Relaxed point defects in W2Se7In3 (P-6)

Each is one defect in a periodic cell, named by the atoms that it adds and removes. Nearby atoms may have rearranged, and its site needn't be the most stable one. Unless it was free, the lattice is the bulk crystal's, which may come from another functional.

One interstitial In atom (In19Se42W12, charge -1), relaxed in r2SCAN+rVV10:
73
Lattice="10.0821 5.8209 0 0 11.6418 0 0 0 15.7381" pbc="T T T"
Se 0.028 1.85 1.54
Se 5.057 4.746 1.547
Se 1.684 4.764 1.54
Se 0.027 7.672 1.547
Se 3.4 7.657 1.543
Se 6.737 7.658 1.529
Se 5.05 10.529 1.505
Se 8.414 10.549 1.533
Se 1.693 10.563 1.549
Se 3.368 13.494 1.548
Se 6.785 13.513 1.504
Se 8.421 16.417 1.538
In 5.419 12.391 3.799
Se 8.285 11.888 4.684
Se 2.066 4.059 5.139
Se 2.103 7.839 5.161
Se 8.867 7.848 5.178
Se 2.241 11.761 5.21
Se 8.844 15.631 5.185
Se 5.399 5.927 5.256
Se 5.391 9.819 5.321
Se 5.282 13.972 6.065
In 0.561 5.973 6.402
In 7.799 9.922 6.387
In 1.068 2.093 6.491
In 7.668 5.915 6.521
In 1.031 9.799 6.483
In 4.255 7.836 6.643
In 7.86 13.637 6.597
In 4.284 11.672 6.885
In 3.837 4.6 7.005
In 1.593 5.79 9.118
In 7.972 9.84 9.178
In 1.233 2.031 9.279
In 7.821 5.841 9.279
In 1.161 9.759 9.264
In 8.048 13.48 9.335
In 4.534 7.8 9.409
In 4.611 3.818 9.549
In 4.483 11.568 9.609
Se 8.998 7.817 10.503
Se 9.313 11.593 10.556
Se 8.995 15.558 10.604
Se 2.269 7.888 10.689
Se 5.832 9.672 10.722
Se 2.158 11.702 10.738
Se 5.812 13.481 10.748
Se 2.326 3.817 10.833
Se 5.681 5.893 10.782
Se 0.034 1.844 13.981
Se 5.045 4.732 13.997
Se 1.68 4.777 14.004
Se 3.382 7.644 13.981
Se 0.034 7.666 13.977
Se 6.751 7.651 13.969
Se 1.697 10.557 14.007
Se 5.042 10.59 13.994
Se 8.41 10.567 13.986
Se 3.378 13.486 13.986
Se 6.765 13.492 14.013
Se 8.423 16.424 13.984
W 1.695 2.825 15.623
W 0 5.734 15.638
W 3.376 5.721 15.642
W 6.733 5.72 15.628
W 1.712 8.618 15.639
W 5.059 8.607 15.597
W 8.424 8.622 15.623
W 6.742 11.537 15.636
W 0.021 11.554 15.636
W 3.367 11.553 15.646
W 5.052 14.449 15.64
W 8.461 14.488 15.616

One interstitial In atom (In19Se42W12, charge -3), relaxed in r2SCAN+rVV10:
73
Lattice="10.0821 5.8209 0 0 11.6418 0 0 0 15.7381" pbc="T T T"
W 5.021 2.951 0.007
W 3.335 5.863 0.01
W 6.675 5.871 0.021
W 10.042 5.869 0.042
W 5.021 8.789 0.026
W 3.317 11.688 0.022
W 1.649 8.756 0.056
Se 1.631 4.913 1.622
Se 10.074 7.827 1.648
Se 8.363 10.707 1.625
Se 6.726 13.613 1.612
Se 3.331 1.996 1.654
Se 5.004 4.874 1.668
Se 8.354 4.901 1.666
Se 3.356 7.794 1.682
Se 6.702 7.812 1.667
Se 1.646 10.71 1.696
Se 5.016 10.741 1.652
Se 10.036 13.608 1.666
Se 5.363 13.888 4.425
Se 2.204 4.048 4.783
Se 8.938 7.691 4.925
Se 8.807 15.439 4.98
Se 5.45 9.828 5.076
Se 8.903 11.646 5.083
Se 2.053 8.042 5.21
Se 5.517 6.084 5.262
Se 2.239 11.847 5.514
In 4.404 3.903 6.173
In 7.333 13.529 6.195
In 1.153 5.852 6.306
In 7.762 9.599 6.253
In 7.896 5.781 6.364
In 4.77 12.047 6.456
In 0.958 2.397 6.577
In 4.267 8.034 6.567
In 0.223 8.919 7.106
In 2.114 10.904 7.927
In 8.185 13.62 8.936
In 4.623 3.668 8.969
In 7.976 9.54 9.031
In 1.311 5.6 9.075
In 8.151 5.692 9.166
In 4.579 7.713 9.292
In 1.337 1.567 9.403
In 4.513 11.512 9.384
Se 5.777 5.628 10.339
Se 9.091 11.546 10.306
In 1.485 9.676 10.371
Se 5.891 13.522 10.388
Se 2.457 3.706 10.483
Se 9.05 7.706 10.58
Se 5.844 9.57 10.616
Se 2.458 7.333 10.815
Se 9.027 15.462 10.826
Se 2.698 11.689 11.45
Se 3.342 1.979 14.102
Se 1.655 4.909 14.081
Se 5.009 4.892 14.1
Se 8.361 4.926 14.118
Se 3.343 7.82 14.137
Se 6.683 7.804 14.102
Se 10.068 7.791 14.101
Se 4.982 10.72 14.099
Se 8.368 10.697 14.07
Se 6.71 13.636 14.083
Se 10.069 13.638 14.095
Se 1.62 10.685 14.169
W 1.66 2.965 15.729
W 8.376 8.767 15.735
W 6.691 11.679 15.713
W 10.039 11.69 15.72
W 8.389 14.61 15.734

One interstitial In atom (In19Se42W12, charge -2, atomic moments summing to 0.5 μB), relaxed in r2SCAN+rVV10:
73
Lattice="10.0821 5.8209 0 0 11.6418 0 0 0 15.7381" pbc="T T T"
W 3.323 5.9 0.001
W 6.668 5.902 0.014
W 10.036 5.903 0.025
W 1.643 8.794 0.03
W 5.008 8.82 0.014
W 3.308 11.725 0.004
Se 3.328 2.027 1.642
Se 1.62 4.946 1.615
Se 10.062 7.858 1.64
Se 8.351 10.745 1.616
Se 5.004 10.776 1.636
Se 6.716 13.645 1.585
Se 10.029 13.648 1.647
Se 4.993 4.905 1.651
Se 8.35 4.927 1.659
Se 3.339 7.833 1.67
Se 6.691 7.845 1.656
Se 1.637 10.743 1.67
Se 5.571 13.961 4.478
Se 2.323 4.083 4.803
Se 9.045 7.679 5.052
Se 5.634 9.755 5.057
Se 9.015 11.668 5.113
Se 5.663 6.017 5.217
Se 2.528 11.846 5.177
Se 9.149 15.502 5.301
Se 2.145 8.092 5.471
In 4.519 3.904 6.241
In 7.508 13.584 6.218
In 7.895 9.641 6.336
In 1.238 2.187 6.361
In 1.234 5.792 6.408
In 4.965 12.009 6.4
In 7.945 5.799 6.51
In 4.499 7.945 6.574
In 0.254 8.582 7.461
In 2.235 10.734 7.538
In 4.524 3.683 9.051
In 7.909 9.563 9.119
In 7.918 13.521 9.053
In 1.267 1.572 9.193
In 1.222 5.612 9.184
In 7.932 5.691 9.286
In 4.544 7.696 9.319
In 4.416 11.402 9.28
In 1.132 9.589 10.075
Se 9.008 11.543 10.429
Se 5.647 13.42 10.448
Se 2.332 3.641 10.496
Se 5.614 5.623 10.5
Se 9.065 7.675 10.532
Se 5.766 9.576 10.652
Se 2.372 7.418 10.782
Se 8.757 15.398 10.869
Se 2.369 11.603 11.124
Se 3.324 2.014 14.08
Se 1.644 4.941 14.075
Se 4.998 4.927 14.094
Se 8.355 4.964 14.107
Se 6.674 7.836 14.095
Se 10.058 7.83 14.094
Se 3.335 7.851 14.118
Se 1.617 10.724 14.142
Se 8.36 10.728 14.062
Se 4.973 10.752 14.084
Se 6.699 13.67 14.064
Se 10.059 13.67 14.079
W 1.651 2.997 15.723
W 5.008 2.981 15.724
W 8.366 8.802 15.728
W 6.681 11.712 15.696
W 10.028 11.724 15.71
W 8.379 14.644 15.715

One interstitial W atom (In18Se42W13, charge +2, atomic moments summing to 3.3 μB), loosely relaxed in r2SCAN+rVV10:
73
Lattice="10.0821 5.8209 0 0 11.6418 0 0 0 15.7381" pbc="T T T"
W 3.346 5.804 0.025
W 6.672 5.846 0.046
W 1.654 8.675 0.049
W 5.025 8.729 0.04
W 6.708 11.624 0.03
W 10.055 11.615 0.041
W 5.043 14.53 0.04
W 1.714 2.9 0.052
W 8.36 8.695 0.056
W 3.342 11.652 0.054
W 8.414 14.521 0.059
W 10.071 17.439 0.13
Se 0.023 1.997 1.728
Se 5.003 4.827 1.676
Se 8.289 4.827 1.726
Se 1.672 4.858 1.676
Se 3.366 7.728 1.675
Se 6.676 7.762 1.709
Se 1.726 10.576 1.737
Se 8.368 10.645 1.679
Se 5.03 10.676 1.676
Se 6.725 13.55 1.678
Se 10.072 13.531 1.707
Se 3.38 13.58 1.707
W 10.045 17.43 3.367
Se 8.988 7.61 4.988
Se 5.634 9.679 5.022
Se 9.01 11.666 5.025
Se 2.095 11.765 4.974
Se 5.575 13.608 5.034
Se 9.09 15.583 5.001
Se 2.218 3.906 5.091
Se 5.625 5.798 5.08
Se 2.284 7.817 5.085
In 4.458 3.885 6.444
In 1.149 5.88 6.438
In 4.532 7.752 6.433
In 7.841 9.775 6.409
In 4.556 11.622 6.393
In 7.777 13.481 6.412
In 1.089 2.032 6.521
In 7.82 5.77 6.494
In 1.209 9.743 6.483
In 4.485 3.9 9.22
In 1.147 5.844 9.216
In 4.508 7.769 9.214
In 7.856 9.739 9.206
In 4.521 11.647 9.196
In 7.875 13.62 9.205
In 1.126 1.956 9.298
In 7.857 5.83 9.278
In 1.163 9.734 9.266
Se 8.983 11.679 10.547
Se 5.63 13.6 10.534
Se 2.259 3.915 10.588
Se 5.607 5.833 10.584
Se 2.27 7.775 10.571
Se 8.946 7.802 10.591
Se 5.625 9.711 10.56
Se 2.301 11.669 10.592
Se 8.999 15.53 10.59
Se 1.658 4.831 14.131
Se 5.03 4.827 14.127
Se 3.351 7.751 14.128
Se 6.703 7.756 14.121
Se 8.382 10.624 14.133
Se 5.005 10.676 14.133
Se 3.36 13.566 14.127
Se 6.738 13.572 14.133
Se 10.064 13.555 14.127
Se 0.004 1.891 14.197
Se 8.403 4.861 14.196
Se 1.635 10.655 14.191

One interstitial W atom (In18Se42W13, charge +4, atomic moments summing to 1.8 μB), relaxed in r2SCAN+rVV10:
73
Lattice="10.0821 5.8209 0 0 11.6418 0 0 0 15.7381" pbc="T T T"
W 1.728 2.917 0.099
W 3.361 5.815 0.065
W 6.676 5.856 0.093
W 1.665 8.679 0.1
W 5.041 8.74 0.081
W 8.375 8.714 0.103
W 6.721 11.635 0.064
W 10.068 11.631 0.081
W 3.35 11.663 0.111
W 5.051 14.538 0.081
W 8.427 14.535 0.108
W 10.08 17.456 0.183
Se 5.008 4.832 1.717
Se 1.688 4.88 1.715
Se 3.389 7.732 1.716
Se 5.051 10.687 1.712
Se 8.379 10.665 1.715
Se 6.736 13.556 1.712
Se 0.043 2.01 1.755
Se 8.307 4.854 1.754
Se 0 7.717 1.753
Se 6.687 7.777 1.751
Se 1.719 10.584 1.765
Se 3.393 13.596 1.753
W 10.078 17.456 3.343
Se 5.61 9.644 4.94
Se 2.199 3.89 5.048
Se 5.639 5.784 5.04
Se 8.989 7.571 5.006
Se 2.263 7.82 5.036
Se 9.027 11.66 4.965
Se 2.059 11.756 5.003
Se 5.551 13.63 4.955
Se 9.128 15.608 4.984
In 7.831 9.752 6.289
In 4.536 11.615 6.26
In 7.787 13.524 6.29
In 4.44 3.892 6.41
In 1.159 5.875 6.409
In 4.508 7.721 6.387
In 7.783 5.743 6.524
In 1.211 9.682 6.528
In 1.107 2.057 6.551
In 7.881 9.647 9.104
In 4.418 11.647 9.076
In 7.877 13.644 9.1
In 4.452 3.907 9.188
In 1.156 5.833 9.185
In 4.484 7.741 9.164
In 1.103 1.949 9.335
In 7.845 5.796 9.315
In 1.143 9.71 9.316
Se 5.62 9.741 10.387
Se 8.934 11.649 10.396
Se 5.617 13.555 10.387
Se 2.244 3.911 10.585
Se 5.577 5.826 10.569
Se 2.275 7.746 10.571
Se 8.919 7.79 10.603
Se 2.298 11.658 10.594
Se 8.965 15.479 10.602
Se 0.017 1.911 14.24
Se 1.672 4.844 14.173
Se 5.043 4.837 14.168
Se 8.41 4.873 14.241
Se 3.362 7.764 14.171
Se 6.719 7.767 14.165
Se 8.398 10.638 14.17
Se 1.65 10.661 14.241
Se 5.013 10.687 14.174
Se 3.369 13.571 14.172
Se 6.751 13.587 14.173
Se 10.076 13.571 14.172

One interstitial W atom (In18Se42W13, charge +6), relaxed in r2SCAN+rVV10:
73
Lattice="10.0821 5.8209 0 0 11.6418 0 0 0 15.7381" pbc="T T T"
W 1.733 2.88 0.119
W 3.369 5.79 0.079
W 6.689 5.841 0.109
W 1.666 8.66 0.102
W 5.039 8.726 0.084
W 8.38 8.686 0.112
W 3.347 11.637 0.125
W 6.728 11.618 0.073
W 10.068 11.603 0.084
W 5.073 14.525 0.089
W 8.447 14.51 0.109
W 0.02 11.617 0.179
Se 1.687 4.848 1.716
Se 5.029 4.817 1.723
Se 3.385 7.718 1.714
Se 8.379 10.644 1.722
Se 5.056 10.67 1.721
Se 6.754 13.541 1.72
Se 0.002 1.971 1.776
Se 0.01 7.688 1.759
Se 6.681 7.761 1.756
Se 1.715 10.565 1.787
Se 3.413 13.577 1.756
Se 8.368 16.463 1.763
W 0.03 11.656 3.431
Se 2.078 11.859 4.82
Se 8.929 7.562 4.891
Se 8.99 11.708 4.943
Se 9.099 15.67 4.925
Se 2.168 3.909 5.022
Se 5.644 5.774 4.978
Se 2.269 7.879 4.988
Se 5.659 9.669 4.963
Se 5.528 13.583 4.966
In 4.525 7.721 6.339
In 7.868 9.804 6.348
In 7.748 13.52 6.34
In 4.439 3.892 6.363
In 1.131 5.926 6.352
In 4.572 11.583 6.355
In 1.084 2.064 6.525
In 7.749 5.793 6.544
In 1.189 9.706 6.487
In 4.46 3.925 9.143
In 1.132 5.873 9.125
In 4.503 7.746 9.119
In 7.89 9.678 9.173
In 4.426 11.655 9.173
In 7.862 13.65 9.153
In 1.074 1.955 9.349
In 7.81 5.827 9.348
In 1.128 9.76 9.318
Se 5.616 9.719 10.42
Se 8.961 11.677 10.434
Se 5.597 13.602 10.422
Se 2.232 3.946 10.502
Se 2.277 7.777 10.49
Se 5.535 5.836 10.57
Se 8.915 7.798 10.637
Se 2.27 11.684 10.616
Se 8.963 15.51 10.595
Se 0.025 1.892 14.246
Se 1.685 4.803 14.185
Se 5.058 4.825 14.178
Se 0.004 7.722 14.17
Se 3.362 7.734 14.176
Se 6.721 7.744 14.173
Se 1.661 10.639 14.241
Se 8.403 10.612 14.175
Se 5.013 10.668 14.182
Se 3.38 13.552 14.191
Se 6.762 13.568 14.179
Se 8.424 16.496 14.254

One interstitial W atom (In18Se42W13, charge -2), relaxed in r2SCAN+rVV10:
73
Lattice="10.0821 5.8209 0 0 11.6418 0 0 0 15.7381" pbc="T T T"
Se 1.735 10.519 1.515
Se 0.072 1.834 1.556
Se 1.73 4.764 1.597
Se 5.096 4.75 1.608
Se 0.064 7.669 1.593
Se 3.418 7.672 1.58
Se 6.763 7.681 1.586
Se 5.075 10.59 1.583
Se 8.449 10.556 1.603
Se 3.425 13.488 1.578
Se 6.795 13.492 1.605
Se 8.466 16.428 1.567
Se 1.982 11.966 4.121
Se 8.625 8.172 4.518
Se 8.759 15.557 4.773
W 9.858 6.147 4.884
Se 5.353 9.932 5.244
Se 2.078 8.055 5.323
Se 8.839 11.84 5.302
Se 5.465 13.679 5.336
Se 2.143 3.945 5.37
Se 5.686 5.981 5.446
In 7.676 9.768 6.435
In 3.928 11.82 6.543
In 4.424 4.035 6.637
In 1.039 5.989 6.568
In 4.37 7.926 6.584
In 1.123 10.246 6.633
In 7.754 13.853 6.624
In 1.114 1.817 6.725
In 8.022 5.911 6.878
In 7.846 9.555 9.248
In 1.138 5.835 9.329
In 4.738 11.651 9.264
In 4.475 3.903 9.406
In 4.465 7.828 9.364
In 1.145 9.742 9.384
In 7.829 13.614 9.405
In 1.192 1.886 9.472
In 7.787 5.663 9.617
Se 8.933 11.56 10.587
Se 2.229 3.917 10.745
Se 2.222 7.758 10.728
Se 2.435 11.617 10.716
Se 5.485 5.89 10.807
Se 8.971 7.717 10.753
Se 5.702 9.651 10.759
Se 5.622 13.671 10.805
Se 9.057 15.413 10.882
Se 0.076 1.857 14.03
Se 0.032 7.645 14.02
Se 3.447 7.648 14.025
Se 6.774 7.67 14.026
Se 1.733 10.549 14.004
Se 5.095 10.599 14.039
Se 8.445 10.567 14.046
Se 3.424 13.501 14.026
Se 8.431 16.416 14.049
Se 5.091 4.739 14.052
Se 1.723 4.78 14.059
Se 6.797 13.485 14.059
W 1.734 8.594 15.635
W 1.749 2.826 15.68
W 0.035 5.726 15.695
W 3.421 5.725 15.692
W 6.757 5.741 15.687
W 5.095 8.649 15.673
W 8.454 8.629 15.674
W 0.066 11.544 15.65
W 6.777 11.546 15.697
W 3.405 11.551 15.66
W 5.108 14.455 15.689
W 8.469 14.463 15.688

One interstitial W atom (In18Se42W13, charge -4), loosely relaxed in r2SCAN+rVV10:
73
Lattice="10.0821 5.8209 0 0 11.6418 0 0 0 15.7381" pbc="T T T"
Se 1.656 10.689 1.523
Se 6.783 13.689 1.541
Se 0.01 2.017 1.615
Se 3.35 2.032 1.638
Se 5.027 4.928 1.612
Se 8.403 4.935 1.589
Se 1.645 4.974 1.551
Se 3.349 7.841 1.584
Se 6.715 7.849 1.615
Se 5.031 10.771 1.615
Se 8.393 10.753 1.597
Se 10.077 13.665 1.562
Se 1.821 11.802 4.205
Se 5.581 13.181 4.175
Se 2.17 4.157 4.588
W 3.289 1.978 4.67
Se 5.487 9.673 5.344
Se 8.829 11.715 5.345
Se 5.615 5.591 5.445
Se 2.183 7.792 5.413
Se 9.1 15.49 5.431
Se 9.057 7.808 5.473
In 1.09 5.671 6.54
In 4.015 11.638 6.542
In 7.38 13.695 6.512
In 4.474 7.614 6.614
In 7.752 9.741 6.647
In 1.407 10.079 6.635
In 1.437 1.882 6.698
In 4.673 3.284 6.705
In 7.913 5.776 6.668
In 4.566 11.593 9.299
In 8.069 13.469 9.294
In 4.539 3.753 9.434
In 1.187 5.58 9.363
In 7.906 5.644 9.443
In 4.502 7.646 9.385
In 1.061 9.481 9.381
In 7.855 9.627 9.421
In 1.157 1.74 9.465
Se 5.601 9.599 10.743
Se 2.341 11.456 10.748
Se 5.75 13.446 10.736
Se 2.295 3.69 10.827
Se 5.649 5.748 10.773
Se 2.273 7.529 10.753
Se 8.955 7.66 10.764
Se 9.071 11.478 10.804
Se 8.978 15.419 10.921
Se 1.664 4.942 14.031
Se 8.38 4.986 14.029
Se 3.405 7.836 14.025
Se 1.669 10.749 14.033
Se 8.36 10.724 14.042
Se 10.078 13.647 13.972
Se 6.725 13.673 14.039
Se 0.016 2.04 14.051
Se 3.355 2.023 14.054
Se 5.036 4.912 14.06
Se 6.716 7.848 14.054
Se 5.014 10.774 14.055
W 1.676 8.768 15.623
W 8.437 14.664 15.627
W 1.68 3.004 15.697
W 5.036 2.988 15.702
W 3.357 5.902 15.676
W 6.707 5.913 15.703
W 10.072 5.913 15.678
W 5.04 8.826 15.698
W 8.4 8.805 15.7
W 3.344 11.732 15.705
W 6.71 11.724 15.688
W 10.043 11.732 15.651

One interstitial W atom (In18Se42W13, charge +3, atomic moments summing to 2.6 μB), relaxed in r2SCAN+rVV10:
73
Lattice="10.0821 5.8209 0 0 11.6418 0 0 0 15.7381" pbc="T T T"
W 3.349 5.813 0.039
W 6.709 11.634 0.03
W 10.057 11.621 0.049
W 5.047 14.542 0.048
W 1.718 2.905 0.062
W 6.678 5.858 0.06
W 1.644 8.681 0.061
W 5.022 8.741 0.05
W 8.36 8.703 0.062
W 3.336 11.67 0.064
W 8.424 14.533 0.064
W 10.07 17.454 0.109
Se 0.028 1.997 1.732
Se 5.008 4.836 1.687
Se 8.311 4.848 1.733
Se 1.673 4.865 1.686
Se 3.365 7.738 1.686
Se 6.677 7.777 1.717
Se 1.704 10.594 1.735
Se 5.03 10.692 1.677
Se 8.365 10.653 1.679
Se 10.068 13.534 1.718
Se 3.385 13.593 1.717
Se 6.733 13.559 1.678
W 10.076 17.453 3.392
Se 5.603 9.657 4.977
Se 9.036 11.646 4.985
Se 5.574 13.633 4.99
Se 2.223 3.869 5.082
Se 5.658 5.806 5.075
Se 9.022 7.6 5.08
Se 2.251 7.815 5.08
Se 2.086 11.729 5.06
Se 9.104 15.621 5.063
In 7.836 9.739 6.307
In 4.534 11.632 6.296
In 7.823 13.529 6.308
In 4.466 3.904 6.436
In 1.164 5.849 6.434
In 4.503 7.73 6.423
In 1.14 2.036 6.591
In 7.794 5.773 6.57
In 1.208 9.685 6.566
In 7.88 9.668 9.118
In 4.447 11.646 9.109
In 7.884 13.631 9.117
In 4.48 3.913 9.215
In 1.163 5.826 9.213
In 4.486 7.743 9.205
In 7.841 5.808 9.348
In 1.153 9.703 9.344
In 1.126 1.956 9.366
Se 5.629 9.733 10.436
Se 8.95 11.652 10.439
Se 5.631 13.563 10.429
Se 2.274 3.919 10.614
Se 5.579 5.835 10.615
Se 2.277 7.737 10.606
Se 8.928 7.807 10.617
Se 2.316 11.654 10.619
Se 8.967 15.479 10.619
Se 1.663 4.839 14.143
Se 5.033 4.84 14.14
Se 3.347 7.76 14.142
Se 6.7 7.765 14.13
Se 8.384 10.633 14.134
Se 5.002 10.686 14.137
Se 3.363 13.578 14.133
Se 6.741 13.585 14.136
Se 10.067 13.561 14.133
Se 0.006 1.912 14.195
Se 8.397 4.869 14.195
Se 1.64 10.658 14.192

One interstitial W atom (In18Se42W13, charge +1, atomic moments summing to 2.4 μB), relaxed in r2SCAN+rVV10:
73
Lattice="10.0821 5.8209 0 0 11.6418 0 0 0 15.7381" pbc="T T T"
W 3.336 5.804 0.026
W 6.658 5.859 0.034
W 1.645 8.68 0.05
W 5.024 8.731 0.042
W 6.7 11.63 0.031
W 10.049 11.623 0.047
W 5.034 14.532 0.046
W 1.7 2.904 0.055
W 8.349 8.691 0.051
W 3.332 11.654 0.058
W 8.409 14.532 0.062
W 10.072 17.434 0.139
Se -0.001 1.983 1.743
Se 4.999 4.834 1.674
Se 1.661 4.859 1.683
Se 8.282 4.862 1.734
Se 3.362 7.73 1.674
Se 6.676 7.76 1.709
Se 8.36 10.644 1.677
Se 5.025 10.678 1.677
Se 10.063 13.544 1.713
Se 3.364 13.582 1.711
Se 6.722 13.557 1.683
Se 1.732 10.567 1.754
W 10.013 5.782 3.295
Se 9.058 7.59 4.979
Se 5.608 9.69 5.027
Se 9.016 11.648 5.04
Se 2.057 11.715 4.955
Se 5.581 13.621 5.042
Se 9.111 15.574 4.976
Se 2.247 3.908 5.106
Se 5.643 5.817 5.09
Se 2.281 7.792 5.111
In 4.532 7.758 6.447
In 7.842 9.718 6.372
In 4.498 11.644 6.367
In 7.794 13.491 6.396
In 1.133 2.005 6.525
In 4.482 3.902 6.456
In 7.862 5.767 6.464
In 1.148 5.857 6.461
In 1.2 9.733 6.493
In 4.498 3.905 9.233
In 1.15 5.829 9.239
In 7.883 5.837 9.249
In 4.513 7.769 9.229
In 7.839 9.753 9.17
In 4.541 11.644 9.171
In 7.873 13.614 9.187
In 1.153 1.964 9.303
In 1.172 9.731 9.277
Se 8.975 11.676 10.547
Se 5.636 13.596 10.536
Se 2.282 3.916 10.62
Se 5.64 5.838 10.581
Se 2.274 7.768 10.587
Se 8.951 7.818 10.567
Se 5.628 9.712 10.57
Se 2.323 11.666 10.595
Se 8.996 15.529 10.583
Se 1.645 4.836 14.137
Se 5.014 4.822 14.125
Se 3.345 7.754 14.133
Se 6.694 7.766 14.112
Se 8.378 10.634 14.137
Se 4.998 10.681 14.137
Se 3.35 13.569 14.135
Se 6.729 13.579 14.139
Se 10.054 13.561 14.132
Se 8.398 4.868 14.198
Se 10.081 7.708 14.201
Se 1.63 10.657 14.191

One interstitial W atom (In18Se42W13, charge -1, atomic moments summing to 0.6 μB), relaxed in r2SCAN+rVV10:
73
Lattice="10.0821 5.8209 0 0 11.6418 0 0 0 15.7381" pbc="T T T"
Se 1.747 10.514 1.549
Se 0.097 1.806 1.568
Se 1.746 4.74 1.61
Se 5.113 4.725 1.613
Se 0.073 7.647 1.606
Se 3.436 7.646 1.602
Se 6.779 7.653 1.598
Se 8.463 10.537 1.609
Se 5.095 10.569 1.595
Se 3.442 13.467 1.592
Se 6.809 13.466 1.609
Se 8.472 16.402 1.569
Se 2.195 11.869 4.395
Se 8.708 8.137 4.494
Se 8.818 15.536 4.753
W 9.944 6.113 4.904
Se 8.863 11.826 5.236
Se 2.072 8.053 5.323
Se 5.401 9.927 5.252
Se 5.51 13.741 5.257
Se 2.125 3.946 5.38
Se 5.672 6.002 5.361
In 7.745 9.751 6.399
In 4.075 11.88 6.486
In 4.432 4.061 6.601
In 1.03 5.995 6.574
In 4.368 7.923 6.566
In 7.783 13.822 6.57
In 0.963 10.121 6.681
In 1.019 1.887 6.763
In 7.977 5.974 6.786
In 7.839 9.637 9.214
In 1.099 5.88 9.341
In 4.42 7.818 9.34
In 4.497 11.699 9.279
In 4.446 3.967 9.37
In 1.088 9.751 9.441
In 7.802 13.646 9.351
In 1.132 1.952 9.507
In 7.765 5.774 9.544
Se 5.63 9.735 10.63
Se 8.892 11.624 10.593
Se 2.22 3.966 10.741
Se 5.561 13.661 10.701
Se 5.486 5.915 10.794
Se 2.204 7.791 10.752
Se 8.906 7.804 10.759
Se 2.312 11.659 10.78
Se 8.953 15.48 10.837
Se 0.092 1.832 14.044
Se 0.056 7.629 14.038
Se 3.455 7.63 14.048
Se 6.788 7.654 14.041
Se 1.75 10.524 14.03
Se 3.44 13.475 14.038
Se 5.102 4.717 14.06
Se 1.74 4.757 14.072
Se 8.466 10.541 14.058
Se 5.108 10.571 14.051
Se 6.809 13.462 14.057
Se 8.449 16.392 14.057
W 1.768 2.804 15.69
W 0.054 5.705 15.707
W 3.435 5.702 15.706
W 6.77 5.719 15.692
W 1.751 8.582 15.669
W 5.11 8.626 15.69
W 8.472 8.603 15.692
W 0.079 11.519 15.663
W 3.421 11.529 15.678
W 6.792 11.524 15.7
W 5.123 14.429 15.697
W 8.48 14.439 15.693

One interstitial W atom (In18Se42W13, charge -3, atomic moments summing to 0.6 μB), loosely relaxed in r2SCAN+rVV10:
73
Lattice="10.0821 5.8209 0 0 11.6418 0 0 0 15.7381" pbc="T T T"
Se 1.663 10.686 1.528
Se 0.01 2.021 1.627
Se 5.032 4.94 1.622
Se 8.407 4.941 1.603
Se 1.654 4.985 1.563
Se 0.005 7.847 1.574
Se 3.356 7.848 1.592
Se 6.721 7.852 1.623
Se 5.037 10.769 1.622
Se 8.399 10.758 1.608
Se 6.784 13.689 1.559
Se 3.362 2.033 1.658
Se 1.824 11.812 4.175
Se 5.665 13.242 4.349
Se 2.127 4.107 4.595
W 3.302 1.964 4.663
Se 5.48 9.665 5.327
Se 5.597 5.577 5.421
Se 2.193 7.762 5.368
Se 9.012 7.783 5.408
Se 8.863 11.677 5.353
Se 9.093 15.472 5.395
In 3.965 11.597 6.538
In 7.474 13.652 6.532
In 1.368 1.836 6.621
In 1.119 5.668 6.554
In 7.9 5.757 6.636
In 4.472 7.612 6.604
In 7.74 9.711 6.632
In 1.389 10.008 6.623
In 4.585 3.352 6.692
In 4.56 11.579 9.287
In 7.956 13.484 9.337
In 1.181 1.774 9.403
In 4.578 3.757 9.444
In 1.201 5.628 9.361
In 7.912 5.668 9.411
In 4.488 7.65 9.382
In 1.066 9.471 9.373
In 7.845 9.607 9.401
Se 8.992 7.66 10.728
Se 5.6 9.598 10.735
Se 2.314 11.473 10.703
Se 9.05 11.504 10.741
Se 2.306 3.714 10.782
Se 5.668 5.762 10.762
Se 2.275 7.552 10.78
Se 5.7 13.435 10.774
Se 8.956 15.41 10.874
Se 1.672 4.94 14.049
Se 8.388 4.982 14.043
Se 3.411 7.841 14.033
Se 8.367 10.731 14.049
Se 1.677 10.755 14.043
Se 10.076 13.653 13.987
Se 0.023 2.044 14.067
Se 3.36 2.03 14.075
Se 5.043 4.915 14.069
Se 6.724 7.85 14.062
Se 5.022 10.778 14.066
Se 6.729 13.679 14.059
W 1.681 8.77 15.63
W 1.686 3.006 15.721
W 5.042 2.997 15.718
W 3.367 5.911 15.686
W 6.713 5.915 15.711
W 10.077 5.916 15.69
W 5.047 8.829 15.706
W 8.405 8.813 15.709
W 3.351 11.735 15.716
W 6.717 11.728 15.699
W 10.048 11.737 15.662
W 8.438 14.665 15.652
